Relaxed surfaces of In2SnCdP4 (I-4)

Miller indices refer to the conventional cell with roughly a = 5.9 Å, c = 11.7 Å. A slab's termination, or an adsorbate's site, needn't be the most stable one. Unless it was free, the lattice is the bulk crystal's, which may come from another functional.

A (102) slab (5 Cd, 10 In, 20 P and 5 Sn atoms), relaxed in r2SCAN+rVV10 with the first 8 atoms held:
40
Lattice="5.8674 0 0 0 16.6208 0 0 0 22.7185" pbc="T T F"
P 1.447 0.041 11.346
P 1.481 4.202 11.345
Cd 2.934 2.109 11.358
Sn 2.934 6.265 11.358
P 1.487 8.33 11.367
In 2.934 10.42 11.358
P 1.452 12.485 11.373
In 2.934 14.575 11.358
P 1.296 4.166 6.926
P 1.426 12.461 6.891
P 1.243 8.439 6.984
P 1.266 0.019 7.088
Cd 2.494 6.291 7.553
In 2.571 14.553 7.644
In 2.552 2.161 7.662
Sn 2.534 10.404 7.661
In 0.088 4.222 9.151
In 0.006 8.304 9.244
Cd 0.099 12.486 9.161
Sn 5.854 0.036 9.265
P 4.467 2.126 9.314
P 4.379 6.236 9.27
P 4.424 10.441 9.279
P 4.458 14.556 9.287
P 4.462 2.095 13.419
In 5.861 4.236 13.44
P 4.414 6.328 13.417
P 4.448 10.411 13.416
Sn 0.003 12.501 13.485
P 4.412 14.565 13.458
In 0.049 16.605 13.51
Cd 0.137 8.366 13.608
Sn 2.566 2.121 14.995
In 2.551 6.325 15.11
In 2.529 10.4 15.095
Cd 2.518 14.537 15.137
P 1.363 0.116 15.71
P 1.331 4.163 15.67
P 1.187 12.46 15.685
P 1.367 8.34 15.895

A (100) slab (4 Cd, 8 In, 16 P and 4 Sn atoms), relaxed in r2SCAN+rVV10:
32
Lattice="5.8674 0 0 0 11.7706 0 0 0 26.1439" pbc="T T F"
P 4.974 2.334 7.189
P 0.64 3.938 7.238
In 2.817 3.141 8.554
Sn 5.522 5.899 8.698
Cd 3.595 8.021 8.936
In 5.534 0.625 8.964
P 1.435 7.225 10.048
P 4.429 10.297 9.987
P 1.678 1.479 10.175
P 4.243 4.4 10.266
Cd 5.848 2.902 11.543
In 0.074 8.808 11.519
Sn 2.991 11.678 11.605
In 2.83 5.874 11.712
P 1.547 10.219 13.014
P 4.373 1.455 13.074
P 1.386 4.333 13.13
P 4.428 7.34 13.07
In 0.103 11.759 14.432
Sn 5.81 5.793 14.539
In 2.859 2.923 14.625
Cd 2.953 8.787 14.601
P 4.558 10.285 15.878
P 1.255 7.365 15.969
P 1.499 1.34 16.096
P 4.372 4.412 16.157
Cd 5.206 2.136 17.207
In 3.267 6.51 17.18
Sn 3.28 0.014 17.446
In 0.117 9.026 17.59
P 2.294 9.824 18.906
P 3.827 8.219 18.955

A (110) slab (3 Cd, 6 In, 12 P and 3 Sn atoms), relaxed in r2SCAN+rVV10 with the first 8 atoms held:
24
Lattice="7.2007 0 0 -2.4197 6.7819 0 0 0 24.7803" pbc="T T F"
In 0 0 11.343
P 0.008 2.562 11.346
Sn 2.39 3.391 11.343
P 2.371 5.913 11.339
Cd 3.6 0 13.417
P 3.594 2.547 13.393
In -1.21 3.391 13.417
P -1.221 5.932 13.441
P -0.12 2.576 6.831
P 2.293 6.054 6.985
Sn 6.928 0.247 7.612
In 2.056 3.586 7.622
Cd -1.135 3.316 9.169
P -1.204 5.891 9.221
In 1.192 6.78 9.242
P 3.618 2.544 9.281
P 0.01 2.514 15.457
P 2.417 5.918 15.482
In 2.434 3.355 15.614
Sn -2.409 6.771 15.559
In 3.305 0.287 17.127
Cd 5.647 3.569 17.151
P -1.339 6.04 17.671
P 3.424 2.649 17.823

A (121) slab (4 Cd, 8 In, 16 P and 4 Sn atoms), relaxed in r2SCAN+rVV10 with the first 12 atoms held:
32
Lattice="7.2007 0 0 -0.0293 10.9864 0 0 0 24.2801" pbc="T T F"
P 4.801 5.513 10.363
In 2.39 4.707 10.687
P 3.582 9.407 10.984
Cd 1.181 8.63 11.328
P 2.382 2.333 11.651
Sn 0 1.567 11.968
P 1.187 6.28 12.312
In 5.991 5.49 12.608
P -0.01 10.219 12.924
In 4.781 9.413 13.248
P 6.002 3.128 13.545
Cd 3.6 2.35 13.889
P 3.3 8.733 7.3
P 2.697 10.854 7.627
In 1.502 7.054 8.013
P 1.59 4.6 8.224
In 0.383 10.89 8.622
Cd 6.508 4.142 9.084
P 7.001 8.518 9.092
Sn 4.62 7.872 9.379
P 6.059 1.631 9.669
In 3.613 0.73 9.962
P 4.664 6.99 14.17
Sn 2.273 6.162 14.613
P 3.661 0.022 14.893
In 1.29 10.053 15.23
In 0.445 2.754 15.465
P 2.6 3.941 15.716
Cd 6.258 7.446 15.991
P 1.449 7.76 16.377
Sn 5.294 10.244 16.648
P 0.136 0.709 16.88

A (101) slab (6 Cd, 12 In, 24 P and 6 Sn atoms), relaxed in r2SCAN+rVV10 with the first 24 atoms held:
48
Lattice="7.2007 0 0 -2.4197 10.7167 0 0 0 30.8037" pbc="T T F"
Cd 3.6 4.819 11.799
Cd -1.21 10.177 11.799
P 0.02 1.619 12.441
P 2.41 6.977 12.441
In 4.81 1.066 13.111
In 0 6.425 13.111
P 3.607 3.225 13.787
P -1.203 8.584 13.787
In 1.21 2.673 14.424
In 3.6 8.031 14.424
P -0.008 4.801 15.093
P 2.382 10.159 15.093
Sn 4.81 4.279 15.737
Sn 0 9.637 15.737
P 1.221 1.046 16.377
P 3.611 6.404 16.377
Cd 6.02 0.527 17.05
Cd 1.21 5.885 17.05
P 4.83 2.686 17.692
P 0.02 8.044 17.692
In 2.42 2.133 18.363
In 4.81 7.491 18.363
P 1.217 4.292 19.038
P 3.607 9.65 19.038
P 0.327 10.425 7.624
P 0.982 8.409 8.238
P 6.171 2.254 8.404
In 0.424 0.217 8.451
In 3.791 1.602 9.203
In -0.849 7.234 9.537
P 2.53 3.792 9.67
P 4.619 8.988 9.934
Sn 0.232 3.196 10.397
Sn 2.213 8.65 10.526
P -1.116 5.29 11.096
P 3.592 0.068 11.234
In 1.209 9.066 19.635
In 6.06 3.7 19.705
P 4.757 5.848 20.338
P 2.36 0.475 20.402
Sn 7.11 0.162 21
Sn 2.515 4.824 21.147
P 1.183 7.132 21.535
Cd 3.765 2.06 21.715
P 6.215 2.333 21.893
Cd -1.309 7.372 21.97
In 2.915 8.378 22.634
P 4.983 9.445 23.175
